Relaxed structures: P63/mmc Sr(0001) on I-42d SiO2(101)

8 cells of Sr(0001) on 6 of SiO2(101), with [11-20] along [10-1]; the film is strained by +2.7% and −1.0% in the plane and −0.2% along its normal. The learned potential PET-MAD placed the film on the substrate, for up to three pairs of terminations. DFT then relaxed up to 6 Å on each side of the interface, with the rest of the substrate held and the rest of the film rigid, and the same atoms of each slab alone.

The interface (O120Si60Sr32), relaxed in r2SCAN+rVV10:
212
Lattice="0 8.7825 0 -14.6569 0 0 0 0 44.8" pbc="T T F"
O -11.681 2.514 6.551
O -6.796 2.514 6.551
O -1.91 2.514 6.551
Si -12.254 2.222 7.943
Si -7.369 2.222 7.943
Si -2.483 2.222 7.943
O -13.494 1.141 8.121
O -8.608 1.141 8.121
O -3.722 1.141 8.121
O -11.11 5.538 8.153
O -6.225 5.538 8.153
O -1.339 5.538 8.153
Si -10.04 6.591 8.606
Si -5.154 6.591 8.606
Si -0.268 6.591 8.606
O -10.406 8.094 8.641
O -5.521 8.094 8.641
O -0.635 8.094 8.641
O -12.915 3.575 8.729
O -8.03 3.575 8.729
O -3.144 3.575 8.729
O -13.48 6.148 8.978
O -8.594 6.148 8.978
O -3.708 6.148 8.978
Si -9.822 0.843 9.1
Si -4.936 0.843 9.1
Si -0.05 0.843 9.1
O -11.121 1.757 9.089
O -6.236 1.757 9.089
O -1.35 1.757 9.089
Si -12.329 4.968 9.118
Si -7.444 4.968 9.118
Si -2.558 4.968 9.118
O -14.155 0.658 10.611
O -9.269 0.658 10.611
O -4.383 0.658 10.611
O -11.702 5.136 10.598
O -6.816 5.136 10.598
O -1.931 5.136 10.598
Si -9.771 0.629 12.145
Si -4.886 0.629 12.145
Si 0 0.629 12.145
Si -12.214 5.02 12.145
Si -7.329 5.02 12.145
Si -2.443 5.02 12.145
O -13.435 3.969 12.214
O -8.55 3.969 12.214
O -3.664 3.969 12.214
O -10.993 8.36 12.214
O -6.107 8.36 12.214
O -1.221 8.36 12.214
O -10.299 2.066 12.652
O -5.413 2.066 12.652
O -0.527 2.066 12.652
O -12.741 6.458 12.652
O -7.856 6.458 12.652
O -2.97 6.458 12.652
O -13.435 0.164 13.091
O -8.55 0.164 13.091
O -3.664 0.164 13.091
O -10.993 4.555 13.091
O -6.107 4.555 13.091
O -1.221 4.555 13.091
Si -9.771 3.504 13.16
Si -4.886 3.504 13.16
Si 0 3.504 13.16
Si -12.214 7.895 13.16
Si -7.329 7.895 13.16
Si -2.443 7.895 13.16
O -14.13 3.425 14.682
O -9.244 3.425 14.682
O -4.359 3.425 14.682
O -11.687 7.816 14.682
O -6.801 7.816 14.682
O -1.916 7.816 14.682
Si -9.771 3.347 16.205
Si -4.886 3.347 16.205
Si 0 3.347 16.205
Si -12.214 7.738 16.205
Si -7.329 7.738 16.205
Si -2.443 7.738 16.205
O -10.993 2.295 16.274
O -6.107 2.295 16.274
O -1.221 2.295 16.274
O -13.435 6.687 16.274
O -8.55 6.687 16.274
O -3.664 6.687 16.274
O -12.741 0.393 16.712
O -7.856 0.393 16.712
O -2.97 0.393 16.712
O -10.299 4.784 16.712
O -5.413 4.784 16.712
O -0.527 4.784 16.712
Si -12.214 1.831 17.22
Si -7.329 1.831 17.22
Si -2.443 1.831 17.22
O -13.435 2.882 17.15
O -8.55 2.882 17.15
O -3.664 2.882 17.15
Si -9.771 6.222 17.22
Si -4.886 6.222 17.22
Si 0 6.222 17.22
O -10.993 7.273 17.15
O -6.107 7.273 17.15
O -1.221 7.273 17.15
O -11.687 1.752 18.742
O -6.801 1.752 18.742
O -1.916 1.752 18.742
O -14.13 6.143 18.742
O -9.244 6.143 18.742
O -4.359 6.143 18.742
O -13.435 0.622 20.334
O -8.55 0.622 20.334
O -3.664 0.622 20.334
Si -12.214 1.673 20.265
Si -7.329 1.673 20.265
Si -2.443 1.673 20.265
O -10.993 5.013 20.334
O -6.107 5.013 20.334
O -1.221 5.013 20.334
Si -9.771 6.065 20.265
Si -4.886 6.065 20.265
Si 0 6.065 20.265
O -12.741 3.111 20.772
O -7.856 3.111 20.772
O -2.97 3.111 20.772
O -10.299 7.502 20.772
O -5.413 7.502 20.772
O -0.527 7.502 20.772
O -10.991 1.219 21.204
O -6.108 1.212 21.21
O -1.216 1.205 21.214
O -13.438 5.6 21.207
O -8.55 5.602 21.208
O -3.666 5.602 21.207
Si -14.651 0.148 21.28
Si -9.777 0.162 21.294
Si -4.886 0.16 21.282
Si -7.334 4.549 21.258
Si -12.218 4.552 21.254
Si -2.446 4.552 21.295
O -4.356 0.131 22.81
O -6.817 4.438 22.781
O -11.668 4.496 22.768
O -14.102 8.763 22.792
O -9.333 0.129 22.852
O -1.995 4.509 22.857
O -13.708 3.474 24.04
O -8.863 3.5 24.19
Si -12.45 4.481 24.171
Si -7.554 4.466 24.207
Si -4.966 0.003 24.299
O -1.366 7.696 24.301
O -6.246 7.818 24.256
Si -0.113 8.717 24.26
Si -9.869 0.02 24.377
O -3.892 3.505 24.381
Si -2.546 4.421 24.375
O -11.178 7.862 24.455
O -0.665 1.419 24.588
O -12.939 5.935 24.639
O -8 5.929 24.657
O -5.422 1.447 24.911
O -10.401 1.485 24.958
Si -0.052 2.811 25.141
O -3.012 5.818 25.062
Si -9.956 3.03 25.28
Si -5.079 2.971 25.343
O -6.482 3.829 25.269
O -1.37 3.789 25.324
O -11.347 3.924 25.255
O -8.652 8.34 25.338
O -3.786 8.307 25.326
Si -7.32 7.267 25.425
O -13.641 8.324 25.395
Si -12.316 7.227 25.511
Si -2.413 7.332 25.555
O -13.916 2.594 26.513
O -9.54 3.184 26.816
O -4.714 3.069 26.907
Sr -11.896 1.359 27.257
Sr -3.903 0.853 27.694
Sr -11.006 5.144 27.734
Sr -7.356 3.285 27.84
Sr -3.961 5.333 27.753
Sr -0.194 7.532 27.927
Sr -0.412 3.314 28.422
Sr -7.847 7.786 28.388
Sr -12.22 7.686 31.19
Sr -4.951 3.227 31.383
Sr -12.353 3.281 31.435
Sr -5.034 7.643 31.401
Sr -1.347 0.987 31.481
Sr -8.697 1.199 31.525
Sr -8.627 5.428 31.517
Sr -1.388 5.532 31.526
Sr -11.258 1.079 34.917
Sr -3.93 1.079 34.917
Sr -7.594 3.274 34.917
Sr -0.266 3.274 34.917
Sr -11.258 5.47 34.917
Sr -3.93 5.47 34.917
Sr -7.594 7.665 34.917
Sr -0.266 7.665 34.917
Sr -8.738 1.081 38.346
Sr -1.41 1.081 38.346
Sr -12.402 3.277 38.346
Sr -5.074 3.277 38.346
Sr -8.738 5.472 38.346
Sr -1.41 5.472 38.346
Sr -12.402 7.668 38.346
Sr -5.074 7.668 38.346

The strained slab of P63/mmc Sr(0001) alone (Sr32), relaxed in r2SCAN+rVV10:
32
Lattice="0 8.7825 0 -14.6569 0 0 0 0 24" pbc="T T F"
Sr -11.332 1.107 6.814
Sr -4.006 1.104 6.806
Sr -7.671 3.301 6.812
Sr -0.339 3.297 6.816
Sr -11.337 5.498 6.821
Sr -4.007 5.5 6.818
Sr -7.669 7.691 6.822
Sr -0.345 7.691 6.82
Sr -12.466 3.296 10.25
Sr -5.133 3.298 10.248
Sr -8.79 1.104 10.254
Sr -1.474 1.105 10.252
Sr -8.798 5.493 10.251
Sr -1.46 5.496 10.255
Sr -12.46 7.694 10.252
Sr -5.12 7.693 10.253
Sr -11.429 1.103 13.765
Sr -4.1 1.103 13.765
Sr -7.764 3.299 13.765
Sr -0.436 3.299 13.765
Sr -11.429 5.495 13.765
Sr -4.1 5.495 13.765
Sr -7.764 7.69 13.765
Sr -0.436 7.69 13.765
Sr -8.909 1.106 17.194
Sr -1.58 1.106 17.194
Sr -12.573 3.301 17.194
Sr -5.244 3.301 17.194
Sr -8.909 5.497 17.194
Sr -1.58 5.497 17.194
Sr -12.573 7.693 17.194
Sr -5.244 7.693 17.194
